Relaxed structures: ScGaS3

A second layer was laid on a sheet of ScGaS3, in different stackings. The atoms and the in-plane lattice relaxed, and the threefold axis kept the layers from sliding.

A sheet of ScGaS3, relaxed in PBE+D3(BJ) (VASP):
5
Lattice="3.6922 0 0 -1.8461 3.1975 0 0 0 19.0218" pbc="T T F"
S 0 2.132 6.507
Sc 0 0 7.751
S 1.846 1.066 9.337
Ga 1.846 1.066 11.53
S 0 0 12.547

A sheet of ScGaS3, relaxed in LDA (CP2K):
5
Lattice="3.6392 0 0 -1.8196 3.1517 0 0 0 19.0218" pbc="T T F"
S 0 2.101 6.548
Sc 0 0 7.778
S 1.82 1.051 9.326
Ga 1.82 1.051 11.506
S 0 0 12.515

A sheet of ScGaS3, two layers, parallel, S over Ga, relaxed in PBE+D3(BJ) (VASP):
10
Lattice="3.6911 0 0 -1.8456 3.1966 0 0 0 28.1125" pbc="T T F"
S 1.846 1.066 6.514
Sc 0 2.131 7.764
S 0 0 9.344
Ga 0 0 11.544
S 0 2.131 12.547
S 0 0 15.539
Sc 1.846 1.066 16.789
S 0 2.131 18.363
Ga 0 2.131 20.564
S 1.846 1.066 21.571

A sheet of ScGaS3, two layers, parallel, S over Ga, relaxed in LDA (CP2K):
10
Lattice="3.6397 0 0 -1.8199 3.1521 0 0 0 28.1125" pbc="T T F"
S 1.82 1.051 6.625
Sc 0 2.101 7.863
S 0 0 9.406
Ga 0 0 11.595
S 0 2.101 12.595
S 0 0 15.498
Sc 1.82 1.051 16.743
S 0 2.101 18.28
Ga 0 2.101 20.468
S 1.82 1.051 21.464

A sheet of ScGaS3, two layers, parallel, S over S, relaxed in PBE+D3(BJ) (VASP):
10
Lattice="3.6906 0 0 -1.8453 3.1962 0 0 0 28.8125" pbc="T T F"
S 1.845 1.065 6.588
Sc 0 2.131 7.837
S 0 0 9.417
Ga 0 0 11.617
S 0 2.131 12.622
S 0 2.131 16.165
Sc 0 0 17.415
S 1.845 1.065 18.99
Ga 1.845 1.065 21.189
S 0 0 22.197

A sheet of ScGaS3, two layers, parallel, S over S, relaxed in LDA (CP2K):
10
Lattice="3.6395 0 0 -1.8198 3.1519 0 0 0 28.8125" pbc="T T F"
S 1.82 1.051 6.676
Sc 0 2.101 7.913
S 0 0 9.456
Ga 0 0 11.643
S 0 2.101 12.645
S 0 2.101 16.15
Sc 0 0 17.391
S 1.82 1.051 18.931
Ga 1.82 1.051 21.117
S 0 0 22.116

A sheet of ScGaS3, two layers, parallel, S over a deeper S, relaxed in PBE+D3(BJ) (VASP):
10
Lattice="3.6932 0 0 -1.8466 3.1984 0 0 0 28.1125" pbc="T T F"
S 1.847 1.066 6.506
Sc 0 2.132 7.755
S 0 0 9.334
Ga 0 0 11.534
S 0 2.132 12.535
S 1.847 1.066 15.551
Sc 0 2.132 16.798
S 0 0 18.373
Ga 0 0 20.573
S 0 2.132 21.579

A sheet of ScGaS3, two layers, parallel, S over a deeper S, relaxed in LDA (CP2K):
10
Lattice="3.6424 0 0 -1.8212 3.1544 0 0 0 28.1125" pbc="T T F"
S 1.821 1.051 6.613
Sc 0 2.103 7.85
S 0 0 9.391
Ga 0 0 11.58
S 0 2.103 12.578
S 1.821 1.051 15.516
Sc 0 2.103 16.757
S 0 0 18.294
Ga 0 0 20.482
S 0 2.103 21.478

A sheet of ScGaS3, two layers, turned 180°, S over a deeper S, relaxed in PBE+D3(BJ) (VASP):
10
Lattice="3.6915 0 0 -1.8458 3.197 0 0 0 28.1125" pbc="T T F"
S 1.846 1.066 6.547
Sc 0 2.131 7.797
S 0 0 9.377
Ga 0 0 11.577
S 0 2.131 12.579
S 1.846 1.066 15.506
Sc 0 0 16.757
S 0 2.131 18.33
Ga 0 2.131 20.53
S 0 0 21.537

A sheet of ScGaS3, two layers, turned 180°, S over a deeper S, relaxed in LDA (CP2K):
10
Lattice="3.6393 0 0 -1.8197 3.1518 0 0 0 28.1125" pbc="T T F"
S 1.82 1.051 6.651
Sc 0 2.101 7.889
S 0 0 9.432
Ga 0 0 11.621
S 0 2.101 12.622
S 1.82 1.051 15.47
Sc 0 0 16.718
S 0 2.101 18.254
Ga 0 2.101 20.443
S 0 0 21.439
